Relaxed structures from a DFT study of gaseous SnCl2(OEt); name: dichloro(ethoxo)tin

They can include metastable forms and fragments. An ion may have rearranged or come apart. Learned potentials proposed many of the starting structures.

The neutral form of SnCl2(OEt) (2 C, 2 Cl, 5 H, 1 O and 1 Sn atoms, doublet), relaxed in ωB97X-D3(BJ):
11
pbc="F F F"
Sn -0.824 1.894 -0.294
Cl -0.417 2.128 1.994
Cl -2.92 2.774 -0.759
C 1.281 -0.781 -0.27
C -0.189 -0.958 0.074
O -1.025 -0.026 -0.606
H 1.653 0.183 0.097
H 1.429 -0.826 -1.351
H 1.883 -1.563 0.199
H -0.533 -1.948 -0.24
H -0.338 -0.877 1.157

The cation of SnCl2(OEt) (2 C, 2 Cl, 5 H, 1 O and 1 Sn atoms, charge +1, singlet), relaxed in ωB97X-D3(BJ):
11
pbc="F F F"
Sn -1.21 1.608 0.088
Cl -0.164 2.406 1.887
Cl -2.485 2.964 -1.117
C 1.216 -0.668 -0.274
C -0.172 -1.13 0.101
O -1.187 -0.203 -0.409
H 1.461 0.288 0.21
H 1.313 -0.565 -1.356
H 1.96 -1.39 0.07
H -0.433 -2.072 -0.38
H -0.3 -1.237 1.18

The anion of SnCl2(OEt) (2 C, 2 Cl, 5 H, 1 O and 1 Sn atoms, charge -1, singlet), relaxed in ωB97X-D3(BJ):
11
pbc="F F F"
Sn 1.975 1.64 0.847
Cl 0.002 2.995 1.502
Cl 1.924 2.308 -1.542
C -0.806 -1.568 -0.063
C -0.221 -0.165 -0.174
O 0.952 -0.08 0.588
H -1.043 -1.798 0.98
H -1.722 -1.659 -0.659
H -0.083 -2.308 -0.419
H -0.964 0.57 0.169
H -0.015 0.065 -1.23
